Relaxed structures from a DFT study of interstitial C near the interface of SiO2 on 4H-SiC(11-20)

They can include metastable forms and reference structures, such as a clean host or a free molecule. Learned potentials proposed many of the starting structures, and made any amorphous part.

A periodic cell (C161H8O114Si212, charge +2), relaxed in HSE06:
495
Lattice="10.6618 10.0772 0 -10.6618 10.0772 0 0.455 0.5969 26.1351" pbc="T T T"
C -2.555 12.195 0.537
C 8.111 12.197 0.534
C -4.243 9.525 0.614
C 6.425 9.524 0.605
Si -7.856 10.234 0.623
Si 2.802 10.236 0.596
C -7.83 12.157 0.592
C 2.831 12.159 0.581
Si 4.577 5.191 0.725
C -6.107 7.082 0.662
C 4.556 7.08 0.661
C -0.606 7.226 0.749
Si -4.316 7.627 0.666
Si 6.349 7.624 0.664
C 1.082 9.519 0.745
Si -2.543 10.293 0.72
Si 8.127 10.294 0.713
Si 4.577 15.273 0.721
C -0.606 17.303 0.747
Si 1.031 2.639 0.768
C 0.94 4.536 0.787
C -4.321 4.603 0.826
Si -0.734 5.358 0.792
C -9.576 9.517 0.752
Si 1.028 12.719 0.764
Si -4.327 12.807 0.774
Si 6.339 12.811 0.767
C 0.939 14.613 0.786
C -4.322 14.677 0.83
Si -0.735 15.435 0.793
Si 1.179 7.675 0.891
Si 1.18 17.752 0.894
Si -1.633 2.735 2.133
Si 5.459 10.232 2.139
Si -1.64 12.81 2.136
Si 0.135 0.176 2.219
C 3.688 4.555 2.247
C -3.386 7.115 2.227
C 7.276 7.112 2.227
Si -6.938 7.719 2.247
Si 3.724 7.713 2.24
Si -1.612 7.777 2.234
C -6.981 9.621 2.197
C 3.684 9.618 2.163
C -1.645 9.663 2.236
C 9.024 9.662 2.228
Si -5.209 10.23 2.159
Si 0.124 10.255 2.211
Si -6.96 12.746 2.184
Si 3.705 12.755 2.168
C 3.69 14.635 2.243
Si -1.608 17.853 2.232
C 0.125 2.06 2.263
C -1.629 4.625 2.275
Si -3.406 5.232 2.308
Si 1.916 5.165 2.289
C -5.197 12.118 2.264
C 0.123 12.137 2.26
C 5.467 12.119 2.256
C -1.631 14.701 2.276
Si 1.916 15.245 2.288
Si -3.407 15.305 2.312
C 1.99 7.037 2.378
C 1.99 17.113 2.379
C -4.302 9.623 3.728
C 6.369 9.622 3.709
Si -7.852 10.247 3.744
Si 2.8 10.254 3.674
Si 8.142 10.28 3.745
C -7.863 12.139 3.742
C 2.798 12.144 3.728
C -2.526 12.17 3.723
C 8.14 12.171 3.72
Si 1.019 2.682 3.789
C -4.308 4.58 3.815
C 1.021 4.565 3.821
Si -0.746 5.218 3.805
Si 4.583 5.199 3.778
C -6.044 7.109 3.776
C -0.742 7.12 3.788
C 4.617 7.103 3.78
Si -4.278 7.74 3.763
Si 1.036 7.722 3.816
Si 6.387 7.735 3.76
C -9.622 9.612 3.759
C 1.031 9.616 3.758
Si -2.536 10.278 3.756
Si -4.309 12.761 3.782
Si 1.012 12.766 3.784
Si 6.361 12.771 3.768
C 1.02 14.644 3.822
C -4.31 14.652 3.819
Si -0.748 15.295 3.806
Si 4.585 15.292 3.772
C -0.741 17.194 3.785
Si 1.042 17.801 3.821
C 3.705 9.614 5.211
Si 5.489 10.264 5.242
C 0.134 2.058 5.322
Si -1.633 2.701 5.28
C -1.64 4.587 5.331
C 3.689 4.574 5.318
Si -3.413 5.222 5.328
Si 1.914 5.197 5.336
C -3.405 7.113 5.312
C 7.254 7.108 5.313
Si -6.958 7.729 5.306
Si -1.637 7.737 5.314
Si 3.693 7.717 5.294
C -6.968 9.617 5.294
C -1.65 9.628 5.303
C 9.039 9.625 5.28
Si -10.508 10.246 5.295
Si -5.194 10.247 5.283
Si 0.114 10.253 5.287
C -5.195 12.14 5.318
C 0.127 12.142 5.323
C 5.468 12.151 5.311
Si -6.974 12.756 5.289
Si -1.651 12.776 5.288
Si 3.699 12.8 5.253
C -1.641 14.663 5.334
C 3.693 14.671 5.312
Si -3.416 15.286 5.333
Si 1.914 15.293 5.334
Si -1.629 17.812 5.311
C 1.925 7.1 5.35
C 1.926 17.183 5.35
Si 2.708 10.37 6.561
Si 4.588 5.18 6.842
C -6.075 7.104 6.846
Si -4.301 7.732 6.844
Si 6.378 7.721 6.846
C -9.636 9.619 6.849
C -4.308 9.62 6.834
C 1.036 9.623 6.85
C 6.414 9.617 6.781
Si -7.857 10.245 6.836
Si -2.536 10.253 6.842
Si 8.191 10.258 6.809
C -7.863 12.141 6.835
C -2.533 12.146 6.839
C 2.782 12.197 6.8
C 8.138 12.15 6.831
Si 6.374 12.802 6.826
Si 1.018 2.674 6.857
C -4.302 4.596 6.863
C 1.017 4.562 6.866
Si -0.754 5.21 6.86
C -0.745 7.112 6.857
C 4.582 7.107 6.854
Si 1.027 7.718 6.858
Si -4.312 12.759 6.855
Si 0.99 12.799 6.855
C -4.304 14.653 6.869
C 1.019 14.67 6.872
Si -0.756 15.298 6.862
Si 4.581 15.291 6.852
C -0.747 17.191 6.855
Si 1.034 17.808 6.869
C 3.94 9.942 7.926
Si 5.74 10.368 8.321
C 0.128 2.064 8.407
Si -1.642 2.694 8.384
C -1.641 4.581 8.394
C 3.688 4.584 8.4
Si 1.88 5.15 8.41
Si -3.413 5.219 8.399
C -3.41 7.11 8.383
C 1.864 7.053 8.412
C 7.252 7.103 8.384
Si 3.667 7.387 8.434
Si -6.965 7.728 8.378
Si -1.638 7.731 8.392
C -6.976 9.615 8.378
C -1.641 9.621 8.383
C 9.019 9.623 8.379
Si -5.202 10.245 8.378
Si 0.122 10.267 8.395
C -5.202 12.141 8.396
C 0.13 12.153 8.406
C 5.494 12.195 8.39
Si -6.981 12.752 8.378
Si -1.655 12.771 8.388
Si 3.681 12.764 8.375
C 3.689 14.643 8.394
C -1.64 14.658 8.395
Si -3.414 15.279 8.401
Si 1.913 15.29 8.408
C 1.921 17.182 8.402
Si -1.629 17.808 8.389
Si 0.14 20.326 8.391
C 3.427 9.247 8.839
C -4.3 4.592 9.94
Si -0.757 5.202 9.933
C -6.072 7.098 9.901
C -0.756 7.098 9.932
Si -4.298 7.729 9.919
Si 6.379 7.716 9.918
C -9.649 9.622 9.934
C -4.318 9.618 9.919
C 6.337 9.622 9.908
Si -7.869 10.239 9.92
Si -2.545 10.246 9.924
Si 8.148 10.252 9.929
C -7.875 12.134 9.907
C -2.539 12.139 9.927
C 2.782 12.115 9.916
C 8.123 12.145 9.926
Si -4.316 12.75 9.944
C -4.292 14.639 9.941
C 1.029 14.656 9.947
Si -0.749 15.289 9.928
Si 4.583 15.286 9.933
C -0.74 17.183 9.923
Si 1.034 17.807 9.936
Si 1.009 2.675 9.961
C 1.018 4.563 9.958
Si 4.599 5.146 9.966
C 4.612 7.047 9.96
Si 1.002 7.705 9.964
C 0.942 9.61 9.973
Si 0.995 12.779 9.96
Si 6.362 12.797 9.961
Si 2.633 10.283 10.207
C -3.39 7.107 11.449
C 7.277 7.107 11.446
Si -6.96 7.713 11.434
Si -6.998 12.741 11.448
C 0.108 2.075 11.518
Si -1.658 2.692 11.474
C 3.69 4.547 11.482
C -1.633 4.578 11.463
Si -3.408 5.215 11.478
Si 1.924 5.195 11.493
C 1.924 7.098 11.474
Si -1.625 7.731 11.475
Si 3.697 7.689 11.48
C -6.987 9.602 11.457
C -1.684 9.618 11.472
C 9.005 9.619 11.458
Si -5.223 10.248 11.46
Si 0.063 10.263 11.524
Si 5.442 10.269 11.472
C -5.219 12.14 11.484
C 0.103 12.159 11.521
C 5.443 12.152 11.481
Si -1.67 12.771 11.472
Si 3.671 12.77 11.457
C 3.693 14.641 11.464
C -1.629 14.658 11.459
Si -3.405 15.281 11.476
Si 1.926 15.291 11.486
C 1.928 17.181 11.463
Si -1.609 17.809 11.466
Si 0.123 20.332 11.48
C 3.679 9.592 11.552
C -6.017 7.035 12.901
C 4.648 7.029 12.927
C -7.933 12.106 12.92
C 2.729 12.113 12.924
C -4.288 4.572 13.022
Si 4.595 5.148 13.029
Si -0.716 5.229 12.98
C -0.714 7.113 13.01
Si -4.286 7.74 12.963
Si 1.064 7.74 13.037
Si 6.383 7.737 12.966
C -4.371 9.629 12.995
C 0.985 9.621 13.029
C 6.299 9.631 12.989
Si -7.901 10.227 12.995
Si -2.599 10.227 13.007
Si 8.082 10.228 12.994
C -2.583 12.124 13
C 8.081 12.124 12.996
Si -4.338 12.761 13.045
Si 6.331 12.769 13.05
C -4.286 14.645 13.023
Si 4.595 15.239 13.015
Si -0.714 15.309 12.976
C -0.709 17.19 13.002
Si 1.073 17.82 13.018
C 0.995 19.695 13.01
Si 1.013 2.719 13.073
C 1.076 4.619 13.058
Si 2.749 10.239 13.08
Si 1.008 12.807 13.079
C 1.078 14.7 13.053
Si -1.687 2.731 14.449
Si -6.808 7.684 14.403
Si 3.857 7.679 14.43
Si -7.098 12.667 14.446
Si 3.569 12.681 14.449
Si -1.691 12.812 14.45
C -1.631 4.611 14.48
Si -3.381 5.303 14.503
C -3.408 7.162 14.505
C 2.073 7.207 14.547
C 7.262 7.16 14.503
Si -1.651 7.7 14.538
C -6.957 9.524 14.492
C 3.708 9.524 14.545
C -1.687 9.557 14.482
C 8.984 9.557 14.466
Si 0.019 10.22 14.535
Si 10.693 10.217 14.514
C -1.628 14.69 14.478
Si -3.378 15.377 14.503
C 2.072 17.285 14.534
Si -1.641 17.778 14.529
C 0.056 2.038 14.597
C 3.719 4.493 14.599
Si 1.989 5.323 14.611
Si -5.229 10.222 14.586
Si 5.444 10.225 14.596
C -5.31 12.118 14.57
C 0.055 12.118 14.602
C 5.355 12.121 14.57
C 3.721 14.578 14.592
Si 1.99 15.409 14.604
H -2.183 9.929 15.386
H 8.494 9.933 15.371
H -7.795 12.153 15.64
H 2.869 12.154 15.637
O -5.908 7.266 15.732
O 4.767 7.263 15.748
O 0.953 5.057 15.828
O -7.613 9.478 15.795
O -4.47 9.467 15.831
O 6.211 9.464 15.829
O 0.957 15.134 15.824
O -0.961 17 15.845
O -4.234 5.005 15.858
Si -0.652 5.313 15.92
O -0.966 6.921 15.851
O 0.569 9.469 15.869
O 3.072 9.451 15.854
O -5.192 12.765 15.865
O 5.46 12.77 15.864
O -4.235 15.082 15.856
Si -0.647 15.393 15.917
O 0.554 19.538 15.858
O 0.328 2.438 15.98
Si -4.376 7.824 15.982
Si 6.302 7.819 15.985
Si 1.777 8.399 15.992
O -2.21 12.421 15.967
O 8.451 12.416 15.965
O 0.329 12.518 15.984
Si -5.675 14.352 16.002
Si 4.984 14.362 15.999
Si 1.777 18.485 15.968
Si -0.98 2.806 16.946
Si -0.98 12.89 16.948
O -1.068 4.424 17.216
O -1.065 14.508 17.215
O 4.355 4.598 17.432
O -3.73 7.495 17.431
O 6.953 7.491 17.43
O 1.637 7.599 17.369
O 4.349 14.682 17.428
O 1.655 17.69 17.352
O -0.971 2.072 18.343
O -0.972 12.152 18.343
Si -3.513 8.124 18.925
Si 7.162 8.12 18.926
Si 1.704 7.8 18.972
O -2.073 8.875 18.982
O 8.595 8.883 18.983
Si -6.123 14.359 19
Si 4.538 14.361 18.995
Si 1.715 17.875 18.955
O -4.824 9.048 19.149
O 5.839 9.029 19.143
O -7.374 8.049 19.226
O 3.277 8.056 19.234
O -6.66 12.891 19.3
O 3.972 12.903 19.295
O 0.61 18.995 19.345
O 0.602 8.925 19.351
O -4.563 14.422 19.379
O 6.102 14.398 19.362
O -6.953 10.439 19.629
O 3.735 10.447 19.621
O 1.386 16.555 19.838
Si -1.344 2.121 19.912
O 3.71 5.326 19.879
O 1.374 6.486 19.86
Si -6.27 9.027 19.864
Si 4.396 9.025 19.863
Si -1.35 12.202 19.911
O 3.734 15.417 19.883
Si -0.849 9.217 20.008
Si -0.837 19.293 20.005
O -3.477 7.081 20.146
O 7.207 7.078 20.147
O 7.769 12.547 20.134
O -2.898 12.557 20.128
O 1.716 2.003 20.265
Si -7.358 11.826 20.26
Si 3.301 11.824 20.256
O 1.709 12.055 20.269
O -1 10.747 20.462
O 9.68 10.746 20.462
Si 6.873 13.779 20.643
O -0.492 3.208 20.739
O -0.49 13.284 20.736
Si -3.789 13.786 20.651
Si 2.448 5.711 20.803
Si 2.457 15.788 20.792
Si 0.99 2.987 21.318
O -2.932 4.873 21.33
Si 0.992 13.058 21.311
O -2.923 14.948 21.34
O 1.737 4.411 21.418
O -0.944 8.42 21.399
O -6.08 8.651 21.421
O 4.585 8.653 21.421
O 1.751 14.477 21.394
O -0.935 18.496 21.396
Si -3.494 6.356 21.59
Si -3.482 16.434 21.592
O 5.818 13.314 21.75
O -6.934 11.865 21.814
O 3.726 11.863 21.81
O -4.841 13.316 21.759
O 3.021 6.611 22.024
O 3.012 16.689 22.021
O -5.01 6.368 22.168
O 5.661 6.37 22.16
Si -6.262 7.369 22.386
Si 4.409 7.368 22.383
O -2.559 7.01 22.734
Si -5.652 12.289 22.676
Si 5.009 12.289 22.671
O -2.55 17.09 22.737
O 1.014 2.312 22.799
Si -1.678 8.356 22.826
O 1.014 12.393 22.797
Si -1.668 18.436 22.823
O -4.754 11.009 23.01
O 5.911 11.012 23.006
O -2.668 9.58 23.158
O 8.001 9.584 23.15
O -6.264 7.886 23.914
O 4.408 7.878 23.914
Si -3.464 10.744 23.94
Si 7.203 10.745 23.933
O -0.534 8.276 23.977
O -2.573 12.1 23.958
O 8.091 12.104 23.956
O -6.117 12.987 24.046
O 4.542 12.991 24.039
O -0.525 18.357 23.974
O -0.611 3.779 24.073
O -0.616 13.854 24.074
Si 0.866 3.137 24.174
Si 0.862 13.217 24.171
O 2.229 4.023 24.366
O 2.224 14.106 24.361
O -3.061 4.559 24.459
O -3.065 14.633 24.462
Si -2.006 3.307 24.76
Si -2.01 13.381 24.764
Si 3.647 3.667 25.129
Si 3.645 13.752 25.12
Si -6.7 8.35 25.381
Si 3.963 8.345 25.375
Si -0.358 8.977 25.41
O -4.175 10.478 25.402
O 6.491 10.473 25.394
Si -0.35 19.057 25.409
Si -2.885 5.795 25.518
O -3.207 7.414 25.483
O 7.455 7.41 25.482
O 0.971 9.948 25.541
O -6.785 9.986 25.493
O 3.871 9.983 25.47
O -1.505 10.111 25.546
O 9.162 10.113 25.538
O 4.324 15.172 25.545
Si -2.886 15.868 25.521
O 0.977 20.028 25.547
O 0.769 2.452 25.645
O 4.323 5.092 25.55
O 0.77 12.53 25.641
O -1.279 5.651 25.699
O 2.48 7.74 25.718
H -4.647 12.966 25.748
H 6.018 12.966 25.742
O -1.28 15.724 25.7
O 2.478 17.819 25.719
H 1.919 5.53 26.05
H 1.917 15.611 26.05

A periodic cell (C161H8O114Si212, charge +1, net moment 1 μB), relaxed in HSE06:
495
Lattice="10.6618 10.0772 0 -10.6618 10.0772 0 0.455 0.5969 26.1351" pbc="T T T"
C -2.552 12.2 0.537
C 8.114 12.202 0.532
C -4.238 9.53 0.616
C 6.428 9.529 0.604
Si -7.852 10.24 0.624
Si 2.807 10.24 0.604
C -7.827 12.163 0.593
C 2.833 12.164 0.579
Si 4.579 5.197 0.732
C -6.103 7.088 0.659
C 4.558 7.085 0.668
Si -4.31 7.632 0.668
Si 6.351 7.63 0.667
C -9.572 9.523 0.75
C 1.086 9.524 0.75
Si -2.538 10.297 0.724
Si 8.13 10.298 0.714
Si 4.58 15.278 0.721
C -0.603 17.307 0.745
Si 1.034 2.646 0.772
C 0.945 4.543 0.79
C -4.317 4.608 0.826
Si -0.73 5.364 0.796
C -0.602 7.232 0.751
Si 1.03 12.723 0.766
Si -4.325 12.812 0.777
Si 6.342 12.816 0.768
C 0.941 14.618 0.785
C -4.319 14.681 0.832
Si -0.733 15.439 0.795
Si 1.183 7.681 0.899
Si 1.183 17.757 0.894
Si -1.63 2.74 2.136
Si 5.462 10.237 2.142
Si -1.638 12.815 2.139
Si 0.14 0.181 2.219
C -3.381 7.119 2.227
C 7.278 7.116 2.227
Si -6.933 7.725 2.247
Si -1.607 7.782 2.239
C -6.976 9.627 2.194
C 3.686 9.625 2.169
C -1.641 9.668 2.238
C 9.029 9.667 2.224
Si -5.204 10.235 2.161
Si 0.13 10.259 2.22
Si -6.956 12.753 2.188
Si 3.707 12.759 2.168
C 3.693 14.641 2.239
Si -1.606 17.857 2.233
C 0.129 2.065 2.264
C -1.625 4.631 2.276
C 3.692 4.562 2.252
Si -3.402 5.237 2.311
Si 1.92 5.172 2.296
Si 3.728 7.721 2.253
C -5.194 12.122 2.263
C 0.124 12.142 2.26
C 5.469 12.124 2.254
C -1.629 14.705 2.277
Si 1.92 15.249 2.289
Si -3.406 15.309 2.317
C 1.993 7.044 2.384
C 1.994 17.117 2.376
C -4.297 9.627 3.728
C 6.374 9.627 3.705
Si -7.847 10.251 3.743
Si 2.808 10.261 3.693
Si 8.147 10.283 3.745
C -7.859 12.145 3.742
C -2.526 12.174 3.722
C 2.799 12.152 3.719
C 8.143 12.176 3.718
Si 1.023 2.688 3.792
C -4.304 4.585 3.813
C 1.025 4.571 3.825
Si -0.742 5.224 3.809
Si 4.584 5.209 3.788
C -6.039 7.116 3.772
C -0.737 7.126 3.791
C 4.618 7.113 3.792
Si -4.272 7.745 3.765
Si 1.043 7.73 3.829
Si 6.389 7.741 3.764
C -9.614 9.616 3.753
C 1.035 9.623 3.765
Si -2.53 10.282 3.761
Si -4.309 12.766 3.784
Si 1.014 12.77 3.785
Si 6.362 12.774 3.77
C 1.022 14.648 3.82
C -4.31 14.656 3.82
Si -0.746 15.298 3.808
Si 4.59 15.3 3.771
C -0.737 17.198 3.782
Si 1.046 17.806 3.82
C 3.703 9.634 5.228
Si 5.493 10.265 5.247
Si 3.694 12.814 5.247
C 0.139 2.061 5.32
Si -1.629 2.705 5.281
C -1.635 4.592 5.332
C 3.692 4.581 5.326
Si -3.41 5.224 5.33
Si 1.918 5.207 5.345
C -3.4 7.116 5.312
C 7.26 7.107 5.309
Si -6.955 7.731 5.306
Si -1.63 7.741 5.321
Si 3.699 7.738 5.321
C -6.966 9.619 5.292
C -1.644 9.632 5.306
C 9.057 9.629 5.268
Si -10.499 10.249 5.291
Si -5.193 10.249 5.284
Si 0.125 10.258 5.303
C -5.195 12.142 5.318
C 0.122 12.148 5.318
C 5.466 12.156 5.307
Si -6.972 12.763 5.294
Si -1.651 12.779 5.289
C -1.642 14.665 5.333
C 3.697 14.685 5.302
Si -3.415 15.289 5.336
Si 1.915 15.298 5.334
C 1.928 17.188 5.347
Si -1.626 17.817 5.309
C 1.93 7.108 5.36
Si 2.736 10.414 6.62
C -6.074 7.103 6.844
Si -4.3 7.731 6.844
Si 6.383 7.727 6.844
C -9.633 9.619 6.846
C -4.31 9.618 6.832
C 6.459 9.615 6.752
Si -7.856 10.244 6.835
Si -2.537 10.253 6.844
Si 8.204 10.257 6.796
C -7.862 12.139 6.835
C -2.536 12.146 6.838
C 2.762 12.248 6.768
C 8.144 12.15 6.823
Si 0.986 12.813 6.846
Si 6.374 12.796 6.826
Si 1.021 2.678 6.859
C -4.3 4.594 6.859
C 1.022 4.564 6.871
Si -0.748 5.214 6.864
Si 4.588 5.194 6.857
C -0.735 7.117 6.862
C 4.587 7.116 6.877
Si 1.044 7.732 6.878
C 1.046 9.638 6.862
Si -4.313 12.761 6.857
C -4.305 14.654 6.87
C 1.011 14.683 6.869
Si -0.759 15.303 6.862
Si 4.581 15.288 6.852
C -0.748 17.195 6.852
Si 1.034 17.808 6.868
C 3.949 9.984 7.921
Si 5.71 10.327 8.274
C 0.129 2.061 8.404
Si -1.643 2.69 8.38
C -1.641 4.578 8.392
C 3.69 4.572 8.406
Si -3.414 5.214 8.396
Si 1.889 5.16 8.416
C -3.411 7.106 8.382
C 1.88 7.053 8.424
C 7.254 7.098 8.384
Si -6.967 7.723 8.377
Si -1.639 7.729 8.393
C -6.978 9.611 8.377
C -1.651 9.618 8.383
C 9.024 9.62 8.372
Si -5.204 10.241 8.377
Si 0.114 10.264 8.401
C -5.203 12.135 8.395
C 0.124 12.153 8.399
C 5.498 12.181 8.374
Si 3.677 12.739 8.355
Si -6.981 12.751 8.38
Si -1.656 12.768 8.386
C 3.688 14.634 8.389
C -1.642 14.656 8.393
Si -3.416 15.276 8.402
Si 1.913 15.285 8.405
C 1.921 17.179 8.4
Si -1.631 17.807 8.387
Si 0.14 20.324 8.388
Si 3.695 7.448 8.485
C 3.417 9.231 8.848
C -4.303 4.582 9.935
Si -0.759 5.197 9.931
C -6.075 7.09 9.9
C -0.763 7.09 9.934
Si -4.302 7.721 9.917
Si 6.373 7.704 9.919
C -9.65 9.616 9.931
C -4.324 9.611 9.919
C 6.331 9.608 9.887
Si -7.873 10.233 9.918
Si -2.55 10.239 9.926
Si 8.134 10.242 9.915
C -7.878 12.126 9.907
C -2.541 12.13 9.926
C 2.768 12.096 9.898
C 8.119 12.137 9.919
Si -4.315 12.741 9.943
Si 6.354 12.781 9.942
C -4.288 14.621 9.941
C 1.025 14.649 9.944
Si -0.751 15.283 9.925
Si 4.579 15.275 9.925
C -0.741 17.177 9.92
Si 1.031 17.801 9.933
Si 1.008 2.672 9.958
C 1.016 4.557 9.958
Si 4.602 5.13 9.973
C 4.628 6.998 9.988
Si 0.996 7.707 9.963
C 0.891 9.606 9.994
Si 0.993 12.768 9.953
Si 2.603 10.239 10.145
C -3.397 7.097 11.449
C 7.279 7.097 11.447
Si -6.964 7.704 11.43
C 8.999 9.612 11.448
Si 5.424 10.252 11.443
Si -7.004 12.731 11.449
Si 3.658 12.749 11.434
C 0.103 2.068 11.515
Si -1.664 2.682 11.466
C 3.684 4.53 11.487
C -1.638 4.569 11.46
Si -3.414 5.204 11.471
Si 1.921 5.19 11.491
C 1.918 7.09 11.476
Si -1.633 7.725 11.475
Si 3.697 7.679 11.474
C -6.993 9.593 11.456
C -1.705 9.611 11.482
C 3.66 9.582 11.533
Si -5.23 10.24 11.46
Si 0.043 10.254 11.526
C -5.224 12.13 11.484
C 5.435 12.14 11.466
C 0.094 12.152 11.52
Si -1.674 12.764 11.47
C 3.687 14.627 11.456
C -1.633 14.65 11.458
Si -3.408 15.272 11.473
Si 1.922 15.281 11.48
C 1.924 17.172 11.46
Si -1.613 17.802 11.461
Si 0.116 20.325 11.474
C -6.025 7.024 12.9
C 4.642 7.019 12.932
C -7.94 12.094 12.922
C 2.721 12.102 12.912
Si 4.589 5.14 13.027
Si -0.722 5.221 12.976
C -0.72 7.104 13.01
Si -4.294 7.731 12.96
Si 1.059 7.734 13.033
Si 6.375 7.729 12.959
C -4.383 9.62 12.998
C 0.973 9.613 13.031
C 6.287 9.621 12.972
Si -7.908 10.217 12.993
Si -2.612 10.219 13.01
Si 8.071 10.218 12.98
C -2.591 12.116 13.001
C 8.072 12.114 12.989
Si -4.344 12.753 13.044
Si 6.32 12.757 13.033
C -4.292 14.637 13.023
C 6.367 14.638 13.016
C 1.073 14.691 13.049
Si 4.587 15.226 13.005
Si -0.718 15.301 12.972
C -0.713 17.182 13
Si 1.067 17.811 13.012
C 0.988 19.686 13.005
Si 1.006 2.711 13.069
C 1.07 4.61 13.058
Si 2.741 10.226 13.057
Si 1.002 12.796 13.071
Si -1.697 2.721 14.441
Si -6.815 7.673 14.4
Si 3.85 7.673 14.427
Si -7.106 12.659 14.445
Si 3.56 12.669 14.433
Si -1.696 12.805 14.447
C -1.639 4.601 14.477
Si -3.389 5.293 14.496
C -3.415 7.152 14.503
C 2.066 7.2 14.549
C 7.255 7.154 14.501
Si -1.657 7.692 14.535
C -6.965 9.514 14.491
C -1.695 9.55 14.485
C 3.697 9.517 14.532
C 8.974 9.549 14.457
Si 0.012 10.211 14.534
Si 10.683 10.208 14.505
C -1.633 14.683 14.476
Si -3.384 15.371 14.5
C 2.066 17.276 14.531
Si -1.648 17.771 14.523
C 0.047 2.029 14.591
C 3.712 4.484 14.6
Si 1.982 5.317 14.609
Si -5.239 10.213 14.585
Si 5.433 10.216 14.577
C -5.318 12.11 14.571
C 0.049 12.11 14.6
C 5.346 12.112 14.557
C 3.714 14.567 14.585
Si 1.983 15.398 14.598
H -2.189 9.918 15.391
H 8.482 9.926 15.36
H -7.8 12.145 15.641
H 2.865 12.146 15.625
O -5.915 7.257 15.732
O 0.945 5.05 15.828
O 4.759 7.262 15.752
O -7.624 9.471 15.794
O -4.479 9.459 15.832
O 3.061 9.451 15.843
O 6.203 9.462 15.817
O 0.952 15.129 15.821
O -0.967 16.995 15.842
O -4.242 4.998 15.854
Si -0.66 5.305 15.915
O -0.976 6.912 15.851
O 0.557 9.461 15.873
O -5.197 12.759 15.865
O 5.46 12.76 15.852
O -4.241 15.076 15.856
Si -0.652 15.389 15.911
O 0.542 19.529 15.852
O 0.321 2.428 15.976
Si -4.382 7.815 15.977
Si 6.295 7.818 15.977
Si 1.771 8.396 15.986
O -2.214 12.417 15.968
O 8.445 12.406 15.961
O 0.325 12.513 15.982
Si -5.681 14.345 15.997
Si 4.978 14.349 15.987
Si 1.767 18.477 15.961
Si -0.986 2.799 16.938
Si -0.983 12.888 16.943
O -1.075 4.416 17.213
O -1.068 14.505 17.213
O 4.354 4.593 17.431
O -3.735 7.491 17.43
O 6.946 7.497 17.427
O 1.637 7.6 17.369
O 4.346 14.668 17.421
O 1.646 17.688 17.351
O -0.974 2.068 18.339
O -0.973 12.154 18.342
Si -3.514 8.124 18.92
Si 7.158 8.123 18.922
Si 1.703 7.803 18.968
O -2.074 8.876 18.98
O 8.592 8.885 18.983
Si -6.123 14.364 18.998
Si 4.537 14.363 18.988
Si 1.711 17.881 18.951
O -4.824 9.049 19.145
O 5.838 9.034 19.149
O -7.379 8.058 19.222
O 3.275 8.061 19.236
O -6.661 12.898 19.31
O 3.979 12.906 19.303
O 0.608 19.002 19.343
O 0.601 8.928 19.351
O -4.562 14.426 19.38
O 6.101 14.409 19.361
O -6.946 10.446 19.63
O 3.733 10.45 19.626
O 1.383 16.564 19.84
Si -1.346 2.125 19.907
O 3.712 5.335 19.876
O 1.374 6.491 19.862
Si -6.27 9.03 19.86
Si 4.394 9.028 19.866
Si -1.351 12.205 19.909
O 3.728 15.421 19.87
Si -0.851 9.22 20.006
Si -0.84 19.298 20.004
O -3.476 7.086 20.146
O 7.204 7.08 20.144
O -2.898 12.562 20.13
O 7.768 12.557 20.13
O 1.717 2 20.271
Si -7.356 11.829 20.266
Si 3.303 11.827 20.261
O 1.711 12.06 20.271
O -1.003 10.75 20.46
O 9.674 10.75 20.463
Si 6.872 13.787 20.641
O -0.49 3.211 20.733
O -0.49 13.287 20.735
Si -3.79 13.79 20.652
Si 2.451 5.716 20.8
Si 2.457 15.793 20.787
Si 0.99 2.99 21.318
O -2.931 4.879 21.328
Si 0.992 13.064 21.311
O -2.924 14.954 21.341
O 1.74 4.412 21.412
O -0.943 8.425 21.399
O -6.08 8.653 21.417
O 4.582 8.657 21.424
O 1.75 14.483 21.39
O -0.932 18.5 21.395
Si -3.492 6.362 21.59
Si -3.483 16.44 21.591
O 5.817 13.321 21.747
O -6.932 11.865 21.82
O 3.729 11.867 21.815
O -4.842 13.32 21.758
O 3.021 6.613 22.026
O 3.016 16.69 22.017
O -5.007 6.373 22.168
O 5.661 6.376 22.161
Si -6.26 7.373 22.385
Si 4.408 7.372 22.389
O -2.556 7.016 22.733
Si -5.65 12.294 22.68
Si 5.013 12.296 22.672
O -2.55 17.098 22.733
O 1.014 2.319 22.8
Si -1.674 8.363 22.828
O 1.014 12.4 22.797
Si -1.666 18.443 22.823
O -4.748 11.016 23.012
O 5.918 11.02 23.003
O 8.005 9.593 23.145
O -2.665 9.587 23.157
O -6.264 7.894 23.911
O 4.406 7.882 23.918
Si -3.458 10.751 23.943
Si 7.209 10.753 23.934
O -0.53 8.284 23.978
O -2.568 12.108 23.957
O 8.096 12.112 23.953
O -6.115 12.995 24.047
O 4.547 12.999 24.039
O -0.523 18.363 23.973
O -0.607 3.786 24.072
O -0.613 13.861 24.073
Si 0.869 3.145 24.177
Si 0.865 13.225 24.173
O 2.234 4.029 24.363
O 2.23 14.111 24.356
O -3.055 4.567 24.458
O -3.061 14.64 24.462
Si -2.002 3.313 24.764
Si -2.007 13.388 24.768
Si 3.65 3.675 25.134
Si 3.648 13.756 25.122
Si -6.697 8.356 25.381
Si 3.966 8.35 25.384
Si -0.353 8.983 25.415
O -4.17 10.484 25.403
O 6.495 10.478 25.392
Si -0.349 19.062 25.41
Si -2.88 5.801 25.521
O -3.201 7.42 25.482
O 7.455 7.415 25.482
O -6.782 9.992 25.49
O 0.973 9.956 25.546
O 3.874 9.988 25.474
O -1.503 10.117 25.546
O 9.162 10.118 25.534
O 4.327 15.179 25.543
Si -2.885 15.873 25.525
O 0.978 20.035 25.544
O 0.774 2.46 25.646
O 4.327 5.099 25.553
O 0.773 12.536 25.64
O -1.273 5.656 25.7
O 2.481 7.747 25.723
H -4.642 12.973 25.748
H 6.024 12.974 25.74
O -1.279 15.73 25.701
O 2.481 17.826 25.716
H 1.918 15.616 26.049
H 1.925 5.538 26.055
